Relaxed point defects in BaSr2Sc2CuLiTe2O5 (I-4m2)

Each is one defect in a periodic cell, named by the atoms that it adds and removes. Nearby atoms may have rearranged, and its site needn't be the most stable one. Unless it was free, the lattice is the bulk crystal's, which may come from another functional.

Cu in place of one Te atom (Ba9Cu10Li9O45Sc18Sr18Te17, charge -4, atomic moments summing to 0.4 μB), relaxed in r2SCAN:
126
Lattice="12.5737 0 0 0 12.5737 0 6.2868 6.2868 14.1469" pbc="T T T"
O 4.273 0.002 0
O 8.308 0.001 0.001
Ba 6.288 2.104 0.011
O 4.218 4.187 0.017
O 8.357 4.184 0.018
Ba 2.089 6.286 0.004
Ba 10.482 6.285 0.001
O 4.219 8.383 0.018
O 8.356 8.386 0.019
Ba 6.287 10.47 0.012
Ba 2.044 2.064 0.071
Ba 10.53 2.059 0.074
Ba 2.047 10.511 0.073
Ba 10.525 10.515 0.074
Sc 4.186 4.172 2.019
Sc 8.388 4.172 2.02
Sc 12.573 4.205 2.001
Sc 4.185 8.402 2.02
Sc 8.387 8.401 2.021
Sc 12.572 8.37 1.999
Sc 4.197 12.574 2.009
Sc 8.376 12.574 2.012
O 12.575 2.137 2.101
O 12.574 10.439 2.099
O 2.136 12.573 2.104
O 10.436 12.571 2.109
Sc 12.575 12.572 2.143
O 2.103 4.206 2.217
O 10.47 4.208 2.222
O 12.574 6.288 2.18
O 2.102 8.369 2.217
O 10.469 8.367 2.223
O 4.212 2.093 2.269
O 8.36 2.092 2.272
O 6.286 4.186 2.287
O 4.212 6.287 2.281
O 8.362 6.287 2.28
O 6.286 8.387 2.288
O 4.213 10.483 2.266
O 8.359 10.481 2.27
O 6.286 12.573 2.298
Sr 2.105 6.29 3.711
Sr 6.287 6.287 3.743
Sr 10.466 6.289 3.714
Sr 2 2.028 3.8
Sr 10.574 2.026 3.799
Sr 6.285 2.075 3.765
Sr 6.285 10.499 3.765
Sr 10.573 10.547 3.803
Sr 1.999 10.55 3.806
Cu 12.574 12.572 4.983
Te 12.577 4.314 5.311
Te 12.57 8.267 5.318
Te 4.17 4.175 5.457
Te 8.406 4.171 5.457
Te 4.167 8.402 5.455
Te 8.401 8.4 5.461
Te 4.136 12.576 5.484
Te 8.435 12.57 5.483
Cu 12.574 10.694 6.403
Cu 12.569 14.461 6.379
Li 10.919 12.58 6.928
Li 14.227 12.582 6.929
Li 10.582 4.071 7.061
Li 14.569 4.077 7.063
Li 6.287 4.181 7.074
Cu 4.186 6.289 7.056
Cu 8.383 6.284 7.058
Cu 12.572 6.287 7.056
Li 6.282 8.393 7.075
Li 10.573 8.489 7.067
Li 14.57 8.49 7.064
Cu 4.143 10.506 7.129
Cu 8.427 10.499 7.134
Li 6.286 12.573 7.055
Cu 4.143 14.648 7.135
Cu 8.434 14.642 7.131
Te 6.283 6.286 8.712
Te 10.478 6.282 8.68
Te 14.666 6.286 8.679
Te 6.283 10.481 8.726
Te 6.288 14.667 8.725
Te 10.468 10.488 8.803
Te 14.677 10.487 8.802
Te 10.468 14.658 8.811
Te 14.677 14.659 8.808
Sr 8.396 8.393 10.437
Sr 12.573 8.394 10.406
Sr 16.749 8.393 10.433
Sr 8.401 12.573 10.402
Sr 12.573 12.572 10.376
Sr 16.744 12.573 10.402
Sr 8.396 16.752 10.434
Sr 12.573 16.75 10.41
Sr 16.75 16.752 10.436
O 12.574 6.287 11.844
O 8.396 6.285 11.883
O 16.75 6.285 11.879
O 6.285 8.388 11.888
O 10.488 8.375 11.919
O 14.657 8.375 11.919
O 8.378 10.484 11.931
O 12.573 10.477 11.908
O 16.768 10.482 11.929
O 6.285 12.573 11.872
O 10.479 12.572 11.944
O 14.665 12.572 11.945
O 8.377 14.662 11.934
O 12.573 14.668 11.909
O 16.768 14.664 11.929
O 6.286 16.758 11.892
O 10.487 16.77 11.923
O 14.657 16.77 11.923
Sc 10.473 10.473 12.149
Sc 14.672 10.473 12.149
Sc 10.473 14.672 12.149
Sc 6.288 6.285 12.155
Sc 10.488 6.287 12.158
Sc 14.658 6.287 12.157
Sc 6.285 10.482 12.15
Sc 6.285 14.664 12.152
Sc 14.672 14.672 12.15
O 6.28 6.293 14.11
O 6.284 10.517 14.133
Ba 12.571 12.574 14.145
O 6.282 14.627 14.134

Cu in place of one Ba atom (Ba8Cu10Li9O45Sc18Sr18Te18, charge -1), loosely relaxed in r2SCAN:
126
Lattice="12.5737 0 0 0 12.5737 0 6.2868 6.2868 14.1469" pbc="T T T"
O 8.376 0.001 -0.001
Ba 6.259 2.157 0.006
O 8.251 4.391 0.006
O 8.257 8.182 0.004
Cu 7.692 6.289 0.095
Sc 4.221 4.221 1.971
Sc 8.332 4.227 2.028
Sc 12.592 4.182 2.002
Sc 8.331 8.343 2.025
Sc 4.219 8.353 1.972
Sc 12.592 8.393 2.003
Sc 4.192 12.575 1.998
Sc 8.363 12.574 1.99
Sc 12.559 12.575 1.997
O 8.381 2.115 2.207
O 10.464 4.195 2.207
O 12.569 6.288 2.248
O 10.463 8.376 2.203
O 8.375 10.458 2.207
O 2.082 12.575 2.226
O 4.18 2.091 2.279
O 12.56 2.096 2.27
O 6.273 4.136 2.343
O 2.09 4.18 2.266
O 4.117 6.286 2.316
O 2.09 8.394 2.267
O 6.27 8.439 2.337
O 4.185 10.485 2.277
O 12.56 10.481 2.272
O 6.283 12.57 2.257
O 10.459 12.575 2.257
O 8.388 6.285 2.411
Sr 2.105 2.1 3.729
Sr 6.266 2.084 3.746
Sr 10.459 2.105 3.717
Sr 2.086 6.289 3.74
Sr 6.239 6.289 3.681
Sr 10.486 6.288 3.732
Sr 2.106 10.476 3.728
Sr 10.457 10.471 3.714
Sr 6.265 10.49 3.755
Te 8.366 4.19 5.436
Te 12.562 4.193 5.43
Te 8.363 8.383 5.434
Te 12.564 8.385 5.426
Te 8.368 12.576 5.422
Te 12.563 12.577 5.424
Te 4.177 4.197 5.458
Te 4.179 8.378 5.457
Te 4.176 12.573 5.452
Li 6.274 4.199 7.077
Li 10.462 4.189 7.061
Li 14.654 4.195 7.075
Cu 4.179 6.289 7.09
Cu 8.364 6.287 7.068
Cu 12.564 6.289 7.068
Li 6.274 8.375 7.079
Li 10.463 8.384 7.058
Li 14.655 8.381 7.074
Cu 4.173 10.47 7.079
Cu 8.372 10.473 7.061
Cu 12.559 10.482 7.062
Li 6.278 12.574 7.075
Li 10.468 12.575 7.055
Li 14.647 12.574 7.078
Cu 4.174 14.678 7.081
Cu 8.375 14.676 7.066
Cu 12.557 14.668 7.061
Te 6.273 6.284 8.722
Te 10.465 6.286 8.693
Te 14.655 6.288 8.718
Te 6.272 10.476 8.712
Te 10.467 10.48 8.68
Te 14.653 10.474 8.701
Te 6.277 14.673 8.712
Te 10.466 14.668 8.685
Te 14.654 14.674 8.699
Sr 8.396 8.385 10.418
Sr 12.56 8.375 10.389
Sr 16.736 8.395 10.43
Sr 8.376 12.574 10.399
Sr 16.774 12.574 10.396
Sr 8.394 16.762 10.415
Sr 12.558 16.777 10.396
Sr 16.738 16.75 10.428
Sr 12.529 12.571 10.459
O 14.688 12.575 11.716
O 12.56 10.425 11.778
O 12.559 14.721 11.775
O 8.371 6.286 11.892
O 12.572 6.292 11.866
O 16.744 6.286 11.864
O 6.269 8.381 11.888
O 10.478 8.378 11.885
O 8.379 10.469 11.853
O 16.75 10.485 11.921
O 6.282 12.574 11.909
O 10.404 12.575 11.85
O 8.378 14.681 11.853
O 16.75 14.663 11.922
O 6.268 16.766 11.887
O 10.473 16.771 11.882
O 14.658 8.405 11.968
O 14.663 16.74 11.963
Sc 6.273 6.287 12.138
Sc 10.48 6.287 12.142
Sc 6.304 10.469 12.133
Sc 14.612 10.538 12.131
Sc 14.61 14.611 12.131
Sc 6.305 14.679 12.132
Sc 14.65 6.285 12.154
Sc 10.507 10.511 12.168
Sc 10.507 14.64 12.168
O 10.487 6.287 14.144
O 18.807 6.288 14.142
Ba 8.4 8.391 14.137
Ba 16.755 8.394 14.139
O 10.375 10.369 14.143
O 6.311 10.467 14.142
Ba 8.48 12.575 14.14
Ba 16.982 12.572 14.134
O 6.307 14.682 14.142
O 10.374 14.78 14.144
Ba 12.548 16.701 14.141
Ba 8.4 16.755 14.139
Ba 16.751 16.757 14.143

Cu in place of one Sr atom (Ba9Cu10Li9O45Sc18Sr17Te18, charge -1), loosely relaxed in r2SCAN:
126
Lattice="12.5737 0 0 0 12.5737 0 6.2868 6.2868 14.1469" pbc="T T T"
Ba 6.291 6.286 0.095
Sc 4.188 4.177 1.99
Sc 8.388 4.176 1.99
Sc 12.575 4.186 1.983
Sc 4.189 8.393 1.991
Sc 8.388 8.394 1.991
Sc 12.576 8.384 1.984
Sc 4.191 12.572 1.983
Sc 8.386 12.572 1.983
Sc 12.575 12.572 1.972
O 2.097 4.188 2.235
O 6.288 4.19 2.246
O 10.479 4.188 2.235
O 4.2 6.285 2.242
O 8.377 6.285 2.243
O 2.098 8.382 2.235
O 6.288 8.382 2.246
O 10.479 8.38 2.234
O 2.098 12.572 2.226
O 6.288 12.571 2.233
O 10.479 12.572 2.228
O 4.193 2.089 2.267
O 8.383 2.088 2.269
O 12.576 2.093 2.253
O 12.575 6.285 2.267
O 4.195 10.483 2.268
O 8.382 10.483 2.269
O 12.576 10.478 2.254
Sr 2.092 2.088 3.728
Sr 6.288 2.087 3.737
Sr 10.484 2.088 3.728
Sr 2.095 6.285 3.728
Sr 6.288 6.285 3.749
Sr 10.482 6.285 3.729
Sr 2.093 10.485 3.728
Sr 6.289 10.485 3.741
Sr 10.485 10.483 3.728
Te 4.187 4.185 5.425
Te 8.389 4.184 5.426
Te 12.574 4.183 5.43
Te 4.186 8.385 5.428
Te 8.392 8.385 5.427
Te 12.578 8.393 5.432
Te 4.181 12.572 5.444
Te 8.397 12.572 5.447
Te 12.576 12.576 5.427
Cu 12.573 6.283 7.044
Li 6.287 4.182 7.058
Li 10.477 4.15 7.086
Li 14.672 4.153 7.086
Cu 4.181 6.284 7.058
Cu 8.391 6.284 7.056
Li 6.287 8.389 7.056
Li 10.479 8.419 7.086
Li 14.672 8.42 7.089
Cu 4.15 10.467 7.109
Cu 8.425 10.467 7.108
Cu 12.575 10.486 7.096
Li 6.287 12.574 7.065
Li 10.515 12.572 7.103
Li 14.636 12.574 7.103
Cu 4.152 14.677 7.106
Cu 8.426 14.677 7.108
Cu 12.575 14.665 7.096
Te 6.286 6.287 8.687
Te 10.487 6.285 8.688
Te 14.656 6.288 8.691
Te 6.287 10.476 8.697
Te 10.495 10.507 8.736
Te 14.651 10.51 8.735
Te 10.498 14.633 8.736
Te 14.654 14.637 8.737
Te 6.29 14.67 8.698
Sr 8.401 8.382 10.381
Sr 12.575 8.431 10.376
Sr 16.746 8.384 10.378
Sr 8.383 12.572 10.396
Sr 16.766 12.572 10.397
Sr 12.575 16.719 10.376
Sr 8.401 16.761 10.379
Sr 16.748 16.762 10.378
Cu 12.541 12.574 11.223
O 12.574 6.288 11.837
O 12.574 10.639 11.83
O 12.575 14.508 11.83
O 8.398 6.285 11.861
O 16.751 6.285 11.86
O 6.286 8.368 11.872
O 10.519 8.393 11.887
O 14.629 8.394 11.887
O 8.373 10.431 11.859
O 16.776 10.429 11.858
O 6.287 12.572 11.887
O 8.372 14.714 11.861
O 16.777 14.716 11.858
O 6.287 16.776 11.873
O 10.518 16.751 11.886
O 14.629 16.751 11.887
Sc 6.288 6.285 12.113
Sc 10.5 6.286 12.114
Sc 14.649 6.286 12.113
Sc 6.287 10.465 12.119
Sc 10.48 10.519 12.115
Sc 14.668 10.525 12.115
O 10.266 12.572 12.076
O 14.892 12.573 12.091
Sc 10.478 14.626 12.116
Sc 14.669 14.622 12.115
Sc 6.287 14.679 12.119
O 6.288 6.285 14.117
O 10.488 6.285 14.125
O 14.662 6.284 14.124
Ba 8.393 8.386 14.106
Ba 12.576 8.387 14.128
Ba 16.755 8.387 14.107
O 10.495 10.434 14.138
O 14.652 10.431 14.139
O 6.288 10.469 14.128
Ba 8.388 12.572 14.122
Ba 16.763 12.572 14.123
O 6.288 14.676 14.129
O 10.494 14.71 14.139
O 14.653 14.714 14.139
Ba 8.392 16.758 14.109
Ba 12.576 16.758 14.126
Ba 16.755 16.756 14.11

Cu in place of one Sc atom (Ba9Cu10Li9O45Sc17Sr18Te18, charge -2), relaxed in r2SCAN:
126
Lattice="12.5737 0 0 0 12.5737 0 6.2868 6.2868 14.1469" pbc="T T T"
Ba 6.285 2.107 0.004
O 4.209 4.208 0.007
O 8.362 4.209 0.007
Ba 2.105 6.285 0.008
Ba 6.284 6.285 0.02
Ba 10.465 6.285 0.008
O 4.207 8.367 0.007
O 8.364 8.367 0.007
Ba 6.285 10.468 0.004
Ba 1.979 1.983 0.097
Ba 10.593 1.981 0.103
Ba 1.985 10.584 0.087
Ba 10.586 10.586 0.093
Sc 4.18 4.182 2.009
Sc 8.39 4.182 2.009
Sc 12.572 4.211 1.996
Sc 4.181 8.39 2.01
Sc 8.389 8.391 2.01
Sc 12.572 8.363 1.996
Cu 12.587 12.536 1.985
Sc 4.206 12.574 1.993
Sc 8.363 12.573 1.993
O 12.573 2.209 2.217
O 2.105 4.216 2.244
O 10.465 4.216 2.246
O 2.105 8.36 2.244
O 10.465 8.36 2.246
O 12.573 10.369 2.22
O 2.199 12.574 2.199
O 10.369 12.574 2.199
O 4.208 2.106 2.265
O 8.36 2.106 2.267
O 6.285 4.198 2.263
O 4.2 6.287 2.283
O 8.373 6.287 2.284
O 12.571 6.288 2.321
O 6.285 8.376 2.262
O 4.208 10.469 2.266
O 8.361 10.468 2.269
O 6.284 12.573 2.294
Sr 2.011 2.013 3.666
Sr 10.56 2.012 3.662
Sr 6.283 2.096 3.737
Sr 2.094 6.288 3.742
Sr 6.285 6.288 3.737
Sr 10.476 6.288 3.744
Sr 6.284 10.479 3.738
Sr 2.014 10.56 3.668
Sr 10.557 10.561 3.667
Te 4.174 4.175 5.429
Te 8.392 4.176 5.431
Te 4.176 8.399 5.431
Te 8.396 8.401 5.437
Te 4.178 12.573 5.448
Te 12.57 4.177 5.451
Te 12.573 8.398 5.452
Te 8.39 12.576 5.45
Te 12.571 12.572 5.512
Cu 4.188 6.286 7.044
Cu 8.379 6.286 7.046
Li 6.283 4.189 7.056
Li 10.477 4.181 7.071
Li 14.664 4.182 7.072
Cu 12.57 6.287 7.063
Li 6.284 8.386 7.057
Li 10.479 8.394 7.074
Li 14.666 8.394 7.074
Cu 4.187 10.485 7.076
Cu 8.38 10.486 7.078
Cu 12.574 10.483 7.113
Li 6.283 12.575 7.071
Li 10.47 12.575 7.099
Li 14.673 12.574 7.099
Cu 4.188 14.666 7.075
Cu 8.38 14.667 7.077
Cu 12.573 14.663 7.11
Te 6.283 6.288 8.69
Te 10.469 6.287 8.697
Te 14.673 6.289 8.697
Te 6.284 10.474 8.706
Te 10.468 10.477 8.728
Te 14.676 10.476 8.728
Te 6.285 14.674 8.707
Te 10.469 14.674 8.727
Te 14.676 14.673 8.728
Sr 8.386 8.389 10.432
Sr 12.572 8.387 10.407
Sr 16.756 8.389 10.428
Sr 8.384 12.573 10.412
Sr 12.572 12.573 10.432
Sr 16.759 12.573 10.413
Sr 8.387 16.758 10.43
Sr 12.572 16.762 10.407
Sr 16.755 16.76 10.428
O 12.572 6.288 11.838
O 8.398 6.287 11.851
O 16.746 6.287 11.852
O 6.283 8.399 11.873
O 10.49 8.384 11.882
O 14.653 8.383 11.882
O 8.382 10.492 11.865
O 12.572 10.479 11.881
O 16.761 10.491 11.865
O 6.284 12.574 11.861
O 10.475 12.574 11.903
O 14.666 12.573 11.904
O 8.382 14.658 11.866
O 12.572 14.669 11.881
O 16.761 14.657 11.864
O 6.283 16.747 11.87
O 10.49 16.763 11.884
O 14.653 16.763 11.883
Sc 6.285 6.286 12.098
Sc 10.482 6.288 12.14
Sc 14.662 6.287 12.14
Sc 6.285 10.484 12.142
Sc 6.284 14.664 12.142
Sc 10.467 10.469 12.162
Sc 14.676 10.468 12.163
Sc 10.468 14.678 12.162
Sc 14.676 14.678 12.162
O 6.286 6.285 14.029
O 10.525 6.286 14.128
O 14.618 6.285 14.128
O 6.285 10.529 14.13
O 6.285 14.622 14.13

Cu in place of one Sc atom (Ba9Cu10Li9O45Sc17Sr18Te18, charge -1, atomic moments summing to 1 μB), relaxed in r2SCAN:
126
Lattice="12.5737 0 0 0 12.5737 0 6.2868 6.2868 14.1469" pbc="T T T"
O 4.195 4.195 0.011
O 8.376 4.195 0.012
Ba 2.096 6.287 0.001
Ba 6.285 6.286 0.01
Ba 10.475 6.287 0.001
O 4.196 8.378 0.011
O 8.375 8.378 0.012
Ba 1.993 1.997 0.053
Ba 10.577 1.997 0.053
Ba 1.995 10.577 0.056
Ba 10.576 10.576 0.056
Sc 4.178 4.18 2.009
Sc 8.393 4.18 2.01
Sc 12.572 4.18 1.999
Sc 4.178 8.394 2.009
Sc 8.393 8.394 2.01
Sc 12.572 8.393 1.999
Sc 4.177 12.573 1.997
Sc 8.395 12.573 1.998
Cu 12.572 12.574 2.076
O 12.572 2.077 2.214
O 12.573 10.496 2.214
O 2.07 12.575 2.197
O 6.286 12.573 2.238
O 10.502 12.575 2.197
O 4.184 2.089 2.279
O 8.388 2.089 2.28
O 2.088 4.187 2.258
O 6.285 4.184 2.254
O 10.482 4.188 2.258
O 4.186 6.287 2.274
O 8.386 6.287 2.276
O 12.572 6.287 2.262
O 2.088 8.385 2.259
O 6.286 8.389 2.255
O 10.483 8.385 2.259
O 4.184 10.485 2.28
O 8.388 10.485 2.28
Sr 2.041 2.044 3.705
Sr 10.529 2.045 3.707
Sr 6.286 2.092 3.733
Sr 2.088 6.287 3.737
Sr 6.286 6.287 3.733
Sr 10.482 6.287 3.738
Sr 2.04 10.531 3.704
Sr 6.286 10.483 3.735
Sr 10.53 10.531 3.705
Te 4.181 4.181 5.425
Te 8.387 4.182 5.427
Te 12.571 4.182 5.435
Te 4.18 8.391 5.427
Te 8.389 8.392 5.429
Te 12.573 8.393 5.438
Te 4.185 12.573 5.432
Te 8.385 12.577 5.433
Te 12.573 12.576 5.5
Li 6.284 4.188 7.06
Li 10.476 4.183 7.069
Li 14.666 4.184 7.07
Cu 4.185 6.286 7.053
Cu 8.381 6.286 7.054
Cu 12.57 6.287 7.063
Li 6.284 8.386 7.059
Li 10.477 8.389 7.071
Li 14.667 8.39 7.072
Cu 4.186 10.481 7.07
Cu 8.38 10.482 7.07
Cu 12.574 10.482 7.104
Li 6.284 12.574 7.065
Li 10.467 12.575 7.094
Li 14.677 12.574 7.093
Cu 4.186 14.668 7.071
Cu 8.381 14.669 7.072
Cu 12.572 14.668 7.104
Te 6.284 6.287 8.688
Te 10.477 6.285 8.697
Te 14.663 6.287 8.698
Te 6.284 10.481 8.7
Te 10.47 10.476 8.719
Te 14.675 10.476 8.722
Te 6.285 14.665 8.702
Te 10.47 14.673 8.721
Te 14.672 14.671 8.721
Sr 8.387 8.388 10.413
Sr 12.571 8.386 10.412
Sr 16.757 8.387 10.414
Sr 8.384 12.573 10.415
Sr 12.571 12.573 10.431
Sr 16.759 12.574 10.416
Sr 8.386 16.758 10.412
Sr 12.572 16.761 10.412
Sr 16.756 16.758 10.412
O 8.396 6.286 11.844
O 16.747 6.286 11.844
O 12.572 6.287 11.872
O 6.284 8.398 11.865
O 10.484 8.382 11.891
O 14.658 8.382 11.892
O 8.381 10.486 11.872
O 12.572 10.477 11.89
O 16.762 10.487 11.872
O 6.284 12.573 11.891
O 10.475 12.573 11.912
O 14.666 12.573 11.913
O 8.381 14.661 11.873
O 12.572 14.669 11.891
O 16.762 14.661 11.873
O 6.283 16.748 11.864
O 10.485 16.764 11.89
O 14.657 16.764 11.892
Sc 6.284 6.286 12.102
Sc 10.475 6.286 12.144
Sc 14.668 6.287 12.144
Sc 6.285 10.477 12.144
Sc 6.285 14.669 12.144
Sc 10.468 10.469 12.161
Sc 14.675 10.47 12.162
Sc 10.468 14.677 12.162
Sc 14.675 14.677 12.162
O 6.286 6.284 14.035
O 10.48 6.287 14.143
O 14.664 6.287 14.144
Ba 12.572 8.384 14.145
O 6.285 10.485 14.144
O 6.285 14.663 14.144
Ba 12.572 16.764 14.145

Sc in place of one O atom (Ba9Cu9Li9O44Sc19Sr18Te18, charge +1, atomic moments summing to 1.3 μB), loosely relaxed in r2SCAN:
126
Lattice="12.5737 0 0 0 12.5737 0 6.2868 6.2868 14.1469" pbc="T T T"
Sc 8.331 4.244 1.92
Sc 12.615 4.24 1.94
Sc 8.331 12.521 1.921
Sc 12.614 12.524 1.941
Sc 4.191 4.18 1.984
Sc 4.193 8.382 1.977
Sc 8.392 8.382 1.973
Sc 12.571 8.382 1.978
Sc 4.191 12.585 1.985
O 8.359 2.096 2.131
O 2.079 4.14 2.245
O 6.288 4.199 2.236
O 10.465 4.154 2.151
O 4.181 6.283 2.247
O 2.094 8.382 2.231
O 6.29 8.382 2.227
O 10.479 8.381 2.239
O 4.182 10.482 2.247
O 2.079 12.623 2.245
O 6.288 12.566 2.238
O 10.464 12.612 2.156
O 4.215 2.096 2.264
O 8.395 6.287 2.254
O 12.557 6.288 2.273
O 8.395 10.477 2.253
O 12.557 10.477 2.276
Sc 10.441 2.096 2.46
Sr 6.318 2.096 3.721
Sr 2.11 6.302 3.721
Sr 6.28 6.304 3.717
Sr 10.483 6.277 3.725
Sr 2.111 10.464 3.721
Sr 6.28 10.461 3.717
Sr 10.482 10.488 3.726
Sr 2.111 2.095 3.804
Sr 10.606 14.667 5.308
Te 4.216 4.201 5.415
Te 4.198 8.384 5.433
Te 8.395 8.383 5.435
Te 4.218 12.566 5.415
Te 8.347 4.259 5.496
Te 12.578 8.383 5.452
Te 8.347 12.506 5.497
Te 12.703 4.331 5.562
Te 12.704 12.434 5.564
Cu 4.228 14.67 7.008
Li 6.252 4.204 7.107
Li 14.79 4.217 7.147
Cu 4.212 6.292 7.063
Cu 8.391 6.336 7.133
Li 6.299 8.382 7.061
Li 10.484 8.38 7.06
Li 14.683 8.384 7.072
Cu 8.392 10.426 7.135
Cu 4.212 10.475 7.063
Li 6.252 12.56 7.108
Li 14.792 12.552 7.148
Li 10.505 4.415 7.17
Cu 12.599 6.365 7.202
Cu 12.6 10.398 7.204
Li 10.505 12.349 7.172
Cu 8.259 14.671 7.166
Cu 12.8 14.665 7.212
Te 10.509 14.67 8.649
Te 6.293 6.294 8.718
Te 14.715 6.31 8.748
Te 6.293 10.468 8.72
Te 14.714 10.46 8.748
Te 6.256 14.668 8.735
Te 10.478 6.354 8.784
Te 10.48 10.407 8.783
Te 14.785 14.674 8.761
Sr 16.79 8.383 10.31
Sr 8.385 8.382 10.413
Sr 12.591 8.382 10.398
Sr 8.405 12.585 10.38
Sr 12.587 12.58 10.38
Sr 16.788 12.566 10.402
Sr 8.405 16.754 10.382
Sr 12.587 16.76 10.38
Sr 16.789 16.773 10.403
O 8.405 6.27 11.846
O 12.578 6.274 11.841
O 8.405 10.495 11.842
O 12.578 10.491 11.84
O 6.309 12.587 11.847
O 12.584 14.669 11.85
O 6.309 16.751 11.847
O 16.783 6.284 11.863
O 6.315 8.381 11.886
O 10.497 8.382 11.913
O 14.664 8.382 11.869
O 16.784 10.481 11.86
O 10.493 12.581 11.877
O 14.68 12.582 11.856
O 8.403 14.669 11.855
O 16.781 14.669 11.89
O 10.493 16.757 11.878
O 14.68 16.756 11.858
Sc 6.332 6.252 12.098
Sc 10.49 6.288 12.122
Sc 14.656 6.265 12.085
Sc 6.333 10.514 12.096
Sc 10.49 10.476 12.121
Sc 14.656 10.5 12.084
Sc 6.303 14.67 12.121
Sc 10.492 14.669 12.119
Sc 14.681 14.669 12.116
Ba 16.807 8.385 13.687
Ba 8.402 8.383 14.113
Ba 12.583 8.382 14.097
O 10.484 10.487 14.131
O 14.624 10.543 14.085
O 6.343 10.568 14.091
Ba 8.408 12.587 14.106
Ba 12.559 12.589 14.097
Ba 16.773 12.576 14.095
O 6.302 14.67 14.126
O 10.487 14.668 14.123
O 14.672 14.668 14.123
Ba 12.56 16.75 14.097
Ba 8.408 16.753 14.105
Ba 16.773 16.762 14.095
O 6.343 18.764 14.093
O 14.621 18.797 14.087
O 10.485 18.851 14.132

Sc in place of one O atom (Ba9Cu9Li9O44Sc19Sr18Te18, charge +3, atomic moments summing to 1.1 μB), relaxed in r2SCAN:
126
Lattice="12.5737 0 0 0 12.5737 0 6.2868 6.2868 14.1469" pbc="T T T"
Sc 8.318 4.281 1.912
Sc 8.316 12.482 1.911
Sc 4.197 4.183 1.978
Sc 12.621 4.335 1.956
Sc 4.195 8.382 1.968
Sc 8.396 8.382 1.959
Sc 12.581 8.382 1.966
Sc 12.621 12.427 1.956
Sc 4.197 12.581 1.978
O 8.387 2.095 2.121
O 10.509 4.095 2.225
O 6.301 4.197 2.222
O 4.175 6.276 2.239
O 2.097 8.381 2.231
O 6.295 8.382 2.211
O 10.491 8.382 2.237
O 4.175 10.488 2.238
O 6.3 12.566 2.222
O 10.507 12.663 2.218
O 4.231 2.096 2.271
O 2.055 4.09 2.259
O 8.419 6.286 2.253
O 12.572 6.292 2.261
O 8.417 10.477 2.253
O 12.573 10.472 2.262
O 2.055 12.673 2.257
Sc 10.314 2.092 2.571
Sr 6.317 2.095 3.727
Sr 2.143 6.319 3.74
Sr 6.278 6.315 3.718
Sr 2.143 10.446 3.741
Sr 6.277 10.45 3.719
Sr 10.47 10.46 3.75
Sr 2.219 2.095 3.84
Sr 10.47 6.307 3.751
Te 4.238 4.207 5.415
Te 4.206 8.384 5.435
Te 8.39 8.383 5.432
Te 12.583 8.382 5.43
Te 4.234 12.558 5.416
Sr 10.553 14.672 5.44
Te 8.338 4.266 5.502
Te 12.703 4.288 5.501
Te 8.339 12.504 5.498
Te 12.7 12.484 5.501
Cu 4.236 14.669 7.003
Li 6.248 4.203 7.127
Li 14.802 4.203 7.13
Cu 4.212 6.298 7.074
Cu 8.391 6.352 7.143
Li 6.299 8.382 7.067
Li 10.484 8.382 7.051
Li 14.687 8.383 7.063
Cu 8.39 10.416 7.14
Cu 4.212 10.468 7.073
Li 6.249 12.56 7.125
Li 14.799 12.565 7.131
Li 10.502 4.449 7.166
Cu 12.594 6.378 7.163
Cu 12.593 10.391 7.161
Li 10.5 12.319 7.166
Cu 8.211 14.672 7.189
Cu 12.818 14.676 7.236
Te 10.501 14.67 8.637
Te 6.294 6.295 8.722
Te 14.695 6.297 8.721
Te 6.293 10.468 8.722
Te 14.693 10.469 8.72
Te 10.49 6.361 8.777
Te 10.489 10.403 8.774
Te 6.24 14.668 8.759
Te 14.797 14.674 8.761
Sr 16.784 8.382 10.283
Sr 8.377 8.382 10.395
Sr 12.596 8.383 10.396
Sr 8.392 12.57 10.382
Sr 12.587 12.576 10.372
Sr 16.791 12.554 10.396
Sr 8.392 16.769 10.383
Sr 12.587 16.762 10.373
Sr 16.792 16.784 10.397
O 12.579 6.278 11.848
O 12.58 10.488 11.849
O 8.399 14.669 11.849
O 12.58 14.669 11.841
O 8.397 6.282 11.863
O 16.779 6.29 11.859
O 6.296 8.382 11.877
O 10.487 8.382 11.927
O 14.678 8.382 11.882
O 8.396 10.483 11.863
O 16.779 10.474 11.857
O 6.304 12.571 11.896
O 10.487 12.579 11.874
O 14.681 12.581 11.855
O 16.782 14.669 11.898
O 6.305 16.766 11.898
O 10.488 16.758 11.876
O 14.681 16.756 11.856
Sc 6.323 6.273 12.112
Sc 10.491 6.286 12.114
Sc 14.655 6.257 12.077
Sc 6.323 10.491 12.112
Sc 10.491 10.479 12.114
Sc 14.655 10.507 12.078
Sc 6.304 14.669 12.118
Sc 10.49 14.669 12.103
Sc 14.677 14.669 12.098
Ba 16.753 8.382 13.67
O 6.311 6.313 14.137
O 10.479 6.282 14.13
Ba 8.455 8.382 14.063
Ba 12.576 8.382 14.079
O 6.31 10.451 14.136
O 10.479 10.482 14.13
O 14.658 10.542 14.089
Ba 8.431 12.603 14.068
Ba 12.551 12.6 14.073
Ba 16.756 12.606 14.051
O 6.308 14.668 14.126
O 10.478 14.668 14.112
O 14.679 14.668 14.112
Ba 8.431 16.735 14.068
Ba 12.55 16.738 14.073
Ba 16.756 16.732 14.052
O 14.656 18.796 14.089
